Relaxed structures: ZnN6

The amount of F in ZnN6 was varied, by putting it in place of one N atom (site 4 of 8) in cells of 42 and 14 atoms. In each cell the atoms and the lattice relaxed.

ZnN6 (C2), relaxed in r2SCAN+rVV10:
{"group": "C2", "cell": {"a": 10.827, "b": 5.56, "c": 7.074, "beta": 117.18}, "sites": [["N", "2a", 0, 0.4214, 0], ["N", "2a", 0, 0.6253, 0], ["N", "2a", 0, 0.8448, 0], ["N", "2b", 0, 0.1805, 0.5], ["N", "4c", 0.0879, 0.1897, 0.6746], ["N", "4c", 0.1544, 0.6671, 0.4853], ["N", "4c", 0.1865, 0.6807, 0.662], ["N", "4c", 0.2179, 0.6996, 0.8499], ["Zn", "4c", 0.1417, 0.9933, 0.932]]}

F substituting for N (site 4 of 8) in ZnN6 (C2), 2.78% F, spin-polarized, relaxed in HSE06:
42
Lattice="3.0715 0 -6.624 5.5787 -8.6396 -0.1226 -5.5787 -8.6396 0.1226" pbc="T T T"
Zn 6.854 -8.677 -6.232
Zn 1.292 -11.561 -6.086
Zn 1.265 -5.79 -6.12
N 5.739 -10.361 -5.803
N 0.153 -13.215 -5.658
N 0.149 -7.463 -5.689
N 5.467 -10.501 -4.627
N 1.362 -10.231 -4.568
N -0.094 -13.392 -4.479
N 6.743 -7.669 -4.53
N -0.148 -7.567 -4.512
N 1.175 -4.783 -4.411
N 5.229 -10.617 -3.533
N -0.311 -13.542 -3.385
N -0.406 -7.646 -3.421
N 1.536 -16.355 -3.312
F 1.536 -11.063 -3.312
N 1.536 -4.829 -3.312
N 3.383 -13.542 -3.239
N 3.478 -7.646 -3.203
N -2.157 -10.617 -3.091
N 1.897 -4.783 -2.213
N 3.165 -13.392 -2.145
N 1.709 -10.231 -2.056
N -3.671 -7.669 -2.094
N 3.22 -7.567 -2.112
N -2.396 -10.501 -1.997
N 2.918 -13.215 -0.966
N 2.923 -7.463 -0.935
N -2.667 -10.361 -0.821
Zn 1.78 -11.561 -0.538
Zn 1.806 -5.79 -0.504
Zn -3.783 -8.677 -0.392
N 0 -14.713 0
N 0 -13.589 0
N 0 -12.37 0
N 0 -8.905 0
N 0 -7.781 0
N 0 -6.562 0
N 0 -3.163 0
N 0 -2.04 0
N 0 -0.82 0

F substituting for N (site 4 of 8) in ZnN6 (C2), 2.78% F, spin-polarized, relaxed in PBEsol:
42
Lattice="2.9347 0 -6.4516 5.5288 -8.2684 -0.0268 -5.5288 -8.2684 0.0268" pbc="T T T"
Zn 6.708 -8.291 -6.01
Zn 1.156 -5.496 -6.01
Zn 1.211 -11.002 -5.936
N 5.572 -9.926 -5.556
N 0.044 -7.148 -5.554
N 0.05 -12.624 -5.505
N 1.327 -9.651 -4.509
N 5.273 -10.056 -4.379
N -0.24 -7.244 -4.367
N -0.179 -12.807 -4.316
N 6.585 -7.278 -4.347
N 1.052 -4.52 -4.319
N 5.012 -10.163 -3.271
N -0.478 -7.313 -3.254
N 1.467 -15.602 -3.226
N -0.375 -12.959 -3.202
N 3.31 -12.959 -3.25
F 1.467 -10.496 -3.226
N -2.078 -10.163 -3.18
N 3.413 -7.313 -3.198
N 1.467 -4.575 -3.226
N 3.114 -12.807 -2.135
N -2.338 -10.056 -2.072
N -3.65 -7.278 -2.105
N 3.175 -7.244 -2.085
N 1.882 -4.52 -2.133
N 1.608 -9.651 -1.943
N 2.885 -12.624 -0.947
N -2.638 -9.926 -0.896
N 2.891 -7.148 -0.897
Zn 1.724 -11.002 -0.516
Zn -3.773 -8.291 -0.442
Zn 1.779 -5.496 -0.442
N 0 -14.245 0
N 0 -13.104 0
N 0 -11.883 0
N 0 -8.682 0
N 0 -7.539 0
N 0 -6.319 0
N 0 -3.214 0
N 0 -2.073 0
N 0 -0.85 0

F substituting for N (site 4 of 8) in ZnN6 (C2), 2.78% F, spin-polarized, relaxed in r2SCAN:
42
Lattice="3.0824 0 -6.5242 5.4705 -8.4169 -0.1801 -5.4705 -8.4169 0.1801" pbc="T T T"
Zn 6.799 -8.461 -6.185
Zn 1.355 -11.251 -5.978
Zn 1.31 -5.629 -6.026
N 5.713 -10.121 -5.683
N 0.236 -12.879 -5.482
N 0.236 -7.291 -5.527
N 5.425 -10.226 -4.505
N 1.421 -9.887 -4.541
N 6.627 -7.396 -4.541
N 1.162 -4.584 -4.363
N -0.011 -13.041 -4.298
N -0.049 -7.366 -4.342
N 5.176 -10.313 -3.399
N 1.541 -15.867 -3.262
N 3.308 -13.18 -3.333
F 1.541 -10.74 -3.262
N 3.371 -7.416 -3.289
N 1.541 -4.638 -3.262
N -0.226 -13.18 -3.191
N -0.289 -7.416 -3.235
N -2.094 -10.313 -3.125
N 3.093 -13.041 -2.227
N 3.132 -7.366 -2.182
N 1.92 -4.584 -2.161
N -2.342 -10.226 -2.019
N 1.661 -9.887 -1.983
N -3.545 -7.396 -1.983
N 2.846 -12.879 -1.043
N 2.846 -7.291 -0.997
N -2.63 -10.121 -0.841
Zn 1.727 -11.251 -0.546
Zn 1.772 -5.629 -0.498
Zn -3.717 -8.461 -0.339
N 0 -14.46 0
N 0 -13.326 0
N 0 -12.106 0
N 0 -8.782 0
N 0 -7.647 0
N 0 -6.428 0
N 0 -3.209 0
N 0 -2.076 0
N 0 -0.854 0

F substituting for N (site 4 of 8) in ZnN6 (C2), 2.78% F, spin-polarized, relaxed in r2SCAN+rVV10:
42
Lattice="3.0194 0 -6.4195 5.3933 -8.3151 -0.161 -5.3933 -8.3151 0.161" pbc="T T T"
Zn 6.68 -8.361 -6.075
Zn 1.313 -11.106 -5.896
Zn 1.263 -5.555 -5.945
N 5.607 -10.005 -5.53
N 0.208 -12.716 -5.358
N 0.21 -7.209 -5.412
N 1.388 -9.728 -4.482
N 6.487 -7.265 -4.459
N 5.301 -10.101 -4.357
N 1.092 -4.494 -4.298
N -0.039 -12.875 -4.175
N -0.072 -7.279 -4.227
N 3.271 -13.013 -3.352
N 5.037 -10.183 -3.253
N 3.325 -7.326 -3.302
N 1.51 -15.633 -3.21
F 1.51 -10.591 -3.21
N -2.017 -10.183 -3.166
N 1.51 -4.547 -3.21
N -0.252 -13.013 -3.067
N -0.306 -7.326 -3.118
N 3.059 -12.875 -2.245
N 3.092 -7.279 -2.192
N -2.282 -10.101 -2.062
N 1.928 -4.494 -2.122
N -3.467 -7.265 -1.961
N 1.631 -9.728 -1.937
N 2.811 -12.716 -1.061
N 2.809 -7.209 -1.008
N -2.587 -10.005 -0.889
Zn 1.706 -11.106 -0.523
Zn 1.757 -5.555 -0.474
Zn -3.661 -8.361 -0.345
N 0 -14.341 0
N 0 -13.206 0
N 0 -11.989 0
N 0 -8.725 0
N 0 -7.59 0
N 0 -6.373 0
N 0 -3.233 0
N 0 -2.1 0
N 0 -0.879 0

F substituting for N (site 4 of 8) in ZnN6 (C2), 8.33% F, spin-polarized, relaxed in HSE06 (doubtful):
14
Lattice="0 -5.7198 0 -5.5695 2.8599 0.069 3.0055 0 -6.6272" pbc="T T T"
Zn 1.215 -0.035 -6.085
N 0.077 -1.697 -5.698
N 1.314 -4.439 -4.561
N -0.299 -1.83 -4.545
N -0.64 -1.953 -3.481
F 1.503 -5.28 -3.314
N -1.924 0.907 -3.077
N -3.878 -1.579 -1.997
N -2.265 1.03 -2.013
N -2.641 1.163 -0.861
Zn -3.779 -2.895 -0.473
N 0 -3.185 0
N 0 -2.06 0
N 0 -0.843 0

F substituting for N (site 4 of 8) in ZnN6 (C2), 8.33% F, spin-polarized, relaxed in PBEsol:
14
Lattice="0 -5.4346 0 -5.5284 2.7173 -0.1062 2.7785 0 -6.3474" pbc="T T T"
Zn 1.02 0.031 -5.878
N -0.116 -1.61 -5.471
N 1.195 -4.074 -4.442
N -0.465 -1.76 -4.307
F 1.389 -4.935 -3.174
N -0.773 -1.899 -3.217
N -1.977 0.818 -3.236
N -2.285 0.958 -2.147
N -3.945 -1.357 -2.011
N -2.634 1.107 -0.982
Zn -3.77 -2.687 -0.575
N 0 -3.22 0
N 0 -2.074 0
N 0 -0.859 0

F substituting for N (site 4 of 8) in ZnN6 (C2), 8.33% F, spin-polarized, relaxed in r2SCAN:
14
Lattice="0 -5.5413 0 -5.4936 2.7706 -0.0285 2.8513 0 -6.4037" pbc="T T T"
Zn 1.086 -0.001 -5.918
N -0.028 -1.653 -5.475
N 1.195 -4.211 -4.456
N -0.389 -1.778 -4.314
F 1.426 -5.081 -3.202
N -0.708 -1.897 -3.232
N -1.935 0.874 -3.201
N -2.253 0.993 -2.118
N -3.837 -1.44 -1.977
N -2.615 1.118 -0.957
Zn -3.729 -2.772 -0.515
N 0 -3.208 0
N 0 -2.073 0
N 0 -0.856 0

F substituting for N (site 4 of 8) in ZnN6 (C2), 8.33% F, spin-polarized, relaxed in r2SCAN+rVV10 (doubtful: it relaxed to a cell whose proportions differ from the given one's by over 8%):
14
Lattice="0 -5.4758 0 -5.4753 2.7379 -0.2314 2.6038 0 -6.0923" pbc="T T T"
Zn 0.83 0.01 -5.717
N -0.276 -1.638 -5.236
N 0.922 -4.137 -4.258
N -0.596 -1.757 -4.066
N -2.003 0.875 -3.355
F 1.302 -5.017 -3.046
N -0.869 -1.863 -2.969
N -2.275 0.981 -2.258
N -3.793 -1.399 -2.066
N -2.596 1.1 -1.087
Zn -3.702 -2.728 -0.606
N 0 -3.214 0
N 0 -2.077 0
N 0 -0.862 0
